Relaxed surfaces of CaDy2WTa2N6 (Pnma)

Miller indices refer to the conventional cell with roughly a = 5.6 Å, b = 9.6 Å, c = 11.0 Å. A slab's termination, or an adsorbate's site, needn't be the most stable one. Unless it was free, the lattice is the bulk crystal's, which may come from another functional.

A (011) slab (8 Ca, 16 Dy, 48 N, 16 Ta and 8 W atoms), relaxed in r2SCAN:
96
Lattice="5.6385 0 0 0 14.5546 0 0 0 29.2781" pbc="T T F"
Ta 3.395 1.711 7.919
Ta 5.063 8.988 7.919
N 4.209 3.496 8.171
Ca 5.139 5.681 8.171
N 4.249 10.773 8.171
Ca 3.319 12.958 8.171
N 4.765 0.562 8.529
N 3.693 7.839 8.529
N 1.921 0.542 8.649
N 0.898 7.819 8.649
Dy 0.512 2.476 9.067
Dy 2.307 9.753 9.067
N 1.493 4.834 9.241
N 1.326 12.111 9.241
Ta 2.266 6.634 9.641
Ta 0.554 13.911 9.641
W 3.236 3.691 10.011
W 5.221 10.969 10.011
N 4.077 5.722 10.453
N 4.38 12.999 10.453
Dy 3.361 0.636 10.677
Dy 5.096 7.914 10.677
N 4.732 2.69 10.978
N 3.726 9.967 10.978
N 1.906 2.64 11.075
N 0.913 9.917 11.075
Dy 0.445 4.631 11.442
Dy 2.374 11.908 11.442
N 1.459 6.887 11.517
N 1.36 14.164 11.517
W 0.436 1.608 12.032
W 2.383 8.886 12.032
Ta 3.254 5.906 12.471
Ta 5.204 13.183 12.471
N 4.333 0.579 12.885
N 4.125 7.857 12.885
Dy 3.304 2.778 13.063
Dy 5.153 10.055 13.063
N 4.674 4.841 13.357
N 3.784 12.118 13.357
N 1.86 4.719 13.45
N 0.959 11.997 13.45
Ca 0.465 6.779 13.811
Ca 2.355 14.056 13.811
N 1.347 1.721 14.034
N 1.472 8.999 14.034
Ta 0.433 3.648 14.39
Ta 2.386 10.925 14.39
Ta 5.206 0.732 14.888
Ta 3.252 8.009 14.888
N 4.292 2.658 15.244
N 4.166 9.935 15.244
Ca 3.284 4.878 15.467
Ca 5.174 12.156 15.467
N 4.679 6.937 15.828
N 3.779 14.215 15.828
N 1.854 6.816 15.921
N 0.965 14.094 15.921
Dy 2.334 1.601 16.215
Dy 0.485 8.879 16.215
N 1.305 3.8 16.393
N 1.514 11.077 16.393
Ta 0.435 5.751 16.807
Ta 2.384 13.028 16.807
W 5.202 2.771 17.247
W 3.256 10.048 17.247
N 4.279 4.77 17.761
Dy 3.264 7.026 17.836
N 4.179 12.047 17.761
Dy 5.194 14.304 17.836
N 3.733 1.74 18.203
N 4.725 9.017 18.203
N 0.906 1.69 18.301
N 1.913 8.967 18.301
Dy 2.277 3.743 18.601
Dy 0.542 11.02 18.601
N 1.258 5.935 18.825
N 1.561 13.212 18.825
W 2.402 0.688 19.267
W 0.417 7.965 19.267
Ta 5.085 5.023 19.637
Ta 3.373 12.3 19.637
N 4.313 6.823 20.037
N 4.145 14.1 20.037
Dy 5.126 1.904 20.211
Dy 3.331 9.181 20.211
N 3.718 3.837 20.63
N 4.74 11.115 20.63
N 0.874 3.818 20.75
N 1.945 11.095 20.75
N 1.43 0.883 21.107
Ca 2.319 5.976 21.107
N 1.39 8.161 21.107
Ca 0.5 13.253 21.107
Ta 2.243 2.669 21.359
Ta 0.576 9.946 21.359

A (010) slab (8 Ca, 16 Dy, 48 N, 16 Ta and 8 W atoms), relaxed in r2SCAN with the first 48 atoms held:
96
Lattice="5.6385 0 0 0 10.9534 0 0 0 32.9068" pbc="T T F"
Ta 2.365 1.26 12.478
N 0.94 2.651 12.484
N 3.76 2.825 12.484
Ta 5.185 4.216 12.478
N 1.33 5.535 12.484
Dy 3.31 6.951 12.462
Dy 0.491 9.48 12.462
N 4.149 10.895 12.484
N 1.489 0.059 14.028
N 4.309 5.418 14.028
Ta 0.454 6.737 14.035
N 1.879 8.128 14.029
N 4.698 8.302 14.029
Ta 3.273 9.693 14.035
Dy 5.147 1.474 14.051
Dy 2.328 4.003 14.051
W 2.39 1.319 15.653
N 0.926 2.689 15.653
N 3.745 2.788 15.653
W 5.209 4.158 15.653
N 1.295 5.535 15.653
Ca 3.299 6.961 15.653
Ca 0.479 9.469 15.653
N 4.114 10.895 15.653
N 1.489 0.059 17.277
Dy 5.147 1.474 17.254
Dy 2.328 4.003 17.254
N 4.309 5.418 17.277
Ta 0.454 6.737 17.27
N 1.879 8.128 17.276
N 4.698 8.302 17.276
Ta 3.273 9.693 17.27
Ta 2.365 1.26 18.827
N 0.94 2.651 18.821
N 3.76 2.825 18.821
Ta 5.185 4.216 18.827
N 1.33 5.535 18.821
Dy 3.31 6.951 18.843
Dy 0.491 9.48 18.843
N 4.149 10.895 18.821
N 1.525 0.058 20.445
Ca 5.159 1.485 20.445
Ca 2.34 3.992 20.445
N 4.344 5.419 20.445
W 0.43 6.796 20.445
N 1.893 8.165 20.445
N 4.713 8.265 20.445
W 3.249 9.635 20.445
Dy 5.356 1.404 7.606
Dy 2.537 4.072 7.606
Ta 0.357 6.819 7.806
N 1.809 8.131 7.77
N 4.629 8.299 7.77
Ta 3.177 9.611 7.806
N 1.563 0.12 7.852
N 4.383 5.356 7.852
N 0.95 2.642 9.049
N 3.769 2.835 9.049
N 1.35 5.499 9.12
N 4.169 10.931 9.12
Dy 3.245 6.956 9.232
Dy 0.425 9.474 9.232
Ta 2.372 1.172 9.313
Ta 5.191 4.304 9.313
Ca 5.157 1.513 10.844
Ca 2.338 3.963 10.844
W 0.409 6.778 10.849
W 3.228 9.652 10.849
N 1.488 0.097 10.867
N 4.307 5.38 10.867
N 1.891 8.187 10.872
N 4.71 8.243 10.872
N 0.952 2.675 22.011
N 3.771 2.802 22.011
N 1.347 5.605 22.048
N 4.166 10.825 22.048
Ta 2.404 1.298 22.069
Ta 5.223 4.179 22.069
Dy 3.319 6.967 22.071
Dy 0.5 9.463 22.071
Ta 0.466 6.692 23.588
Ta 3.286 9.739 23.588
N 1.465 0.017 23.688
Dy 5.21 1.453 23.67
Dy 2.39 4.024 23.67
N 4.284 5.46 23.688
N 1.891 8.124 23.761
N 4.71 8.307 23.761
W 2.537 1.382 24.926
W 5.356 4.095 24.926
N 1.004 2.67 25.119
N 3.823 2.807 25.119
N 1.099 5.601 25.123
N 3.918 10.829 25.123
Ca 3.123 6.851 25.351
Ca 0.304 9.579 25.351

A (021) slab (12 Ca, 24 Dy, 72 N, 24 Ta and 12 W atoms), relaxed in r2SCAN:
144
Lattice="5.6385 0 0 0 23.9117 0 0 0 29.7013" pbc="T T F"
Ca 3.152 21.085 7.654
Ta 3.372 0.359 8.299
N 1.126 19.968 8.371
Dy 5.455 15.557 8.507
N 4.725 22.989 8.57
N 1.898 22.932 8.676
N 1.7 14.407 9.026
N 4.197 1.983 9.057
W 5.338 18.647 9.083
Dy 3.189 9.939 9.17
Ta 0.498 21.574 9.343
N 0.989 17.224 9.439
N 3.854 17.311 9.439
Dy 0.498 0.768 9.62
Ca 5.135 4.088 9.698
N 1.173 8.759 9.748
Ta 3.226 13.153 9.664
N 4.307 20.385 9.738
N 4.632 11.641 9.916
N 1.903 11.545 10.058
W 2.465 15.917 10.127
Dy 2.427 18.983 10.283
Ta 5.187 7.36 10.354
N 4.318 14.741 10.435
N 1.501 2.943 10.459
Dy 3.339 22.421 10.642
N 3.745 6.044 10.665
Ta 0.45 10.314 10.658
N 0.9 5.913 10.781
W 3.226 1.638 10.887
Ca 0.472 13.369 10.968
N 4.22 9.073 11.076
N 1.363 21.203 11.162
Ta 2.286 4.557 11.351
Dy 5.221 16.798 11.441
N 4.719 0.389 11.513
N 1.894 0.314 11.585
Dy 2.331 7.699 11.62
Ta 5.226 19.926 11.731
N 4.098 3.441 11.884
N 1.544 15.593 12.004
Ca 3.286 11.182 12.093
W 0.424 22.95 12.174
N 3.79 18.67 12.305
Ta 3.284 14.354 12.415
N 0.982 18.547 12.367
Dy 0.447 2.111 12.508
N 1.195 9.986 12.569
Dy 5.104 5.475 12.722
N 4.351 21.692 12.718
N 4.741 13.023 13.05
Ta 2.423 17.282 12.993
W 5.18 8.575 13.101
N 1.918 12.913 13.13
N 1.48 4.239 13.227
Ca 2.362 20.407 13.259
N 4.19 16.017 13.461
Dy 3.3 23.765 13.523
N 0.902 7.269 13.693
N 3.696 7.339 13.661
Ta 0.482 11.664 13.7
Ta 3.25 2.999 13.861
Dy 0.51 14.762 14.016
N 4.306 10.372 14.149
N 1.344 22.469 14.13
W 2.356 5.998 14.265
Ca 5.188 18.102 14.32
N 4.671 1.723 14.395
N 1.851 1.588 14.451
Dy 2.296 9.074 14.673
Ta 5.205 21.273 14.664
N 4.116 4.762 14.789
N 1.522 16.798 14.912
Ta 0.433 0.287 15.037
Dy 3.342 12.486 15.029
N 3.788 19.972 15.25
N 0.967 19.837 15.306
Ca 0.451 3.458 15.381
W 3.283 15.562 15.436
N 1.332 11.188 15.552
N 4.294 23.002 15.572
Dy 5.129 6.797 15.685
Ta 2.388 18.561 15.84
Ta 5.157 9.896 16.002
N 1.943 14.221 16.04
N 4.737 14.291 16.009
N 1.448 5.543 16.241
Dy 2.339 21.707 16.178
Ca 3.277 1.153 16.442
N 4.159 17.321 16.474
N 3.721 8.647 16.572
W 0.458 12.985 16.6
Ta 3.215 4.278 16.708
N 0.898 8.537 16.651
Dy 0.535 16.085 16.98
N 1.287 23.78 16.983
N 4.443 11.574 17.133
Dy 5.192 19.449 17.193
N 4.657 3.013 17.335
Ta 2.355 7.206 17.286
N 1.848 2.89 17.397
W 5.215 22.521 17.527
Ca 2.353 10.378 17.609
N 4.094 5.967 17.697
N 1.541 18.119 17.818
Ta 0.413 1.634 17.97
Dy 3.308 13.861 18.081
N 3.745 21.246 18.117
N 0.92 21.171 18.188
Dy 0.418 4.762 18.26
Ta 3.352 17.002 18.351
N 4.275 0.357 18.54
N 1.418 12.487 18.626
Ca 5.167 8.191 18.734
W 2.413 19.922 18.814
N 4.739 15.647 18.921
Ta 5.189 11.246 19.044
N 1.893 15.516 19.036
Dy 2.3 23.05 19.059
N 4.137 18.616 19.242
N 1.321 6.819 19.266
Ta 0.451 14.2 19.348
Dy 3.211 2.577 19.419
W 3.174 5.643 19.574
N 3.735 10.015 19.643
N 1.006 9.919 19.785
N 1.331 1.174 19.963
Ta 2.412 8.407 20.037
N 4.466 12.8 19.954
Ca 0.504 17.471 20.004
Dy 5.141 20.792 20.082
N 1.785 4.249 20.262
N 4.649 4.336 20.262
Ta 5.141 23.898 20.358
Dy 2.45 11.621 20.531
W 0.3 2.913 20.618
N 1.442 19.577 20.645
N 3.938 7.153 20.675
N 3.741 22.54 21.025
N 0.914 22.482 21.132
Dy 0.184 6.002 21.195
N 4.512 1.592 21.331
Ta 2.267 21.2 21.402
Ca 2.487 0.475 22.048

A (102) slab (12 Ca, 24 Dy, 72 N, 24 Ta and 12 W atoms), relaxed in r2SCAN:
144
Lattice="9.5843 0 0 0 15.721 0 0 0 25.9958" pbc="T T F"
N 2.396 1.133 7.714
Ca 7.188 3.015 7.666
N 5.52 1.144 7.837
N 8.857 1.144 7.837
Dy 0.779 2.738 7.787
Dy 4.013 2.738 7.787
N 2.396 5.251 7.921
Ca 7.188 14.977 7.907
N 5.597 4.897 8.012
N 8.78 4.897 8.012
Dy 0.821 15.034 8.09
Dy 3.971 15.034 8.09
N 0.818 12.515 8.317
N 3.974 12.515 8.317
Ta 0.672 6.265 8.35
Ta 4.121 6.265 8.35
N 0.758 8.333 8.401
N 4.034 8.333 8.401
N 7.188 12.42 8.404
W 7.188 6.38 8.489
N 7.188 8.325 8.52
Ta 0.849 10.287 8.638
Ta 3.943 10.287 8.638
W 7.188 10.337 8.827
W 2.396 12.646 9.616
Ta 5.564 12.625 9.595
Ta 8.813 12.625 9.595
N 5.575 14.702 9.652
N 8.802 14.702 9.652
N 2.396 14.755 9.726
Ta 5.659 1.107 9.915
Ta 8.717 1.107 9.915
W 2.396 1.133 10.03
N 0.748 2.589 9.996
N 4.044 2.589 9.996
N 7.188 2.617 9.963
N 2.396 10.439 9.962
N 5.474 10.432 9.96
N 8.902 10.432 9.96
N 0.753 6.151 10.257
N 4.039 6.151 10.257
N 7.188 6.183 10.347
Ca 2.396 8.055 10.338
Ca 2.396 4.345 10.439
Dy 5.576 8.106 10.369
Dy 8.801 8.106 10.369
Dy 5.589 4.295 10.456
Dy 8.787 4.295 10.456
Dy 0.796 14.558 11.614
Dy 3.996 14.558 11.614
Ca 7.188 14.562 11.568
N 2.396 12.709 11.654
N 5.567 12.721 11.723
N 8.809 12.721 11.723
Ca 7.188 10.825 11.838
Dy 0.804 10.863 11.835
Dy 3.988 10.863 11.835
N 2.396 0.592 12.139
N 5.543 0.666 12.053
N 8.834 0.666 12.053
N 0.783 8.405 12.132
N 4.01 8.405 12.132
Ta 0.818 2.052 12.182
Ta 3.974 2.052 12.182
W 7.188 2.13 12.157
N 7.188 8.393 12.165
N 7.188 4.164 12.335
N 0.782 4.206 12.354
N 4.01 4.206 12.354
Ta 0.779 6.196 12.409
Ta 4.013 6.196 12.409
W 7.188 6.184 12.371
W 2.396 8.622 13.625
Ta 5.571 8.609 13.587
Ta 8.805 8.609 13.587
N 5.574 10.6 13.642
N 8.802 10.6 13.642
N 2.396 10.641 13.661
N 2.396 6.413 13.831
W 2.396 12.675 13.839
Ta 5.61 12.754 13.814
Ta 8.766 12.754 13.814
N 5.575 6.401 13.864
N 8.802 6.401 13.864
N 0.751 14.14 13.943
N 4.042 14.14 13.943
N 7.188 14.214 13.857
Dy 5.596 3.943 14.161
Dy 8.781 3.943 14.161
Ca 2.396 3.981 14.158
N 0.775 2.085 14.273
N 4.017 2.085 14.273
N 7.188 2.097 14.342
Ca 2.396 0.243 14.428
Dy 5.588 0.248 14.381
Dy 8.788 0.248 14.381
Dy 0.797 10.51 15.54
Dy 3.995 10.51 15.54
Dy 0.784 6.699 15.626
Dy 4.008 6.699 15.626
N 2.396 8.622 15.649
Ca 7.188 10.461 15.557
Ca 7.188 6.751 15.658
N 5.545 8.655 15.739
N 8.832 8.655 15.739
N 0.682 4.374 16.035
N 4.11 4.374 16.035
N 7.188 4.367 16.034
N 2.396 12.189 16.032
N 5.541 12.217 16
N 8.836 12.217 16
W 7.188 13.673 15.965
Ta 0.867 13.699 16.081
Ta 3.925 13.699 16.081
N 0.782 0.104 16.344
N 4.01 0.104 16.344
N 7.188 0.05 16.27
Ta 0.771 2.181 16.401
Ta 4.021 2.181 16.401
W 7.188 2.159 16.38
W 2.396 4.469 17.169
Ta 5.641 4.519 17.358
Ta 8.735 4.519 17.358
N 2.396 6.481 17.476
W 2.396 8.426 17.507
N 2.396 2.386 17.592
N 5.55 6.473 17.595
N 8.826 6.473 17.595
Ta 5.464 8.541 17.645
Ta 8.913 8.541 17.645
N 5.61 2.291 17.679
N 8.766 2.291 17.679
Dy 5.613 15.492 17.906
Dy 8.764 15.492 17.906
N 0.805 9.909 17.984
N 3.987 9.909 17.984
N 7.188 9.554 18.074
Ca 2.396 15.549 18.088
Dy 5.571 12.068 18.209
Dy 8.805 12.068 18.209
N 0.728 13.662 18.159
N 4.064 13.662 18.159
Ca 2.396 11.791 18.33
N 7.188 13.673 18.281
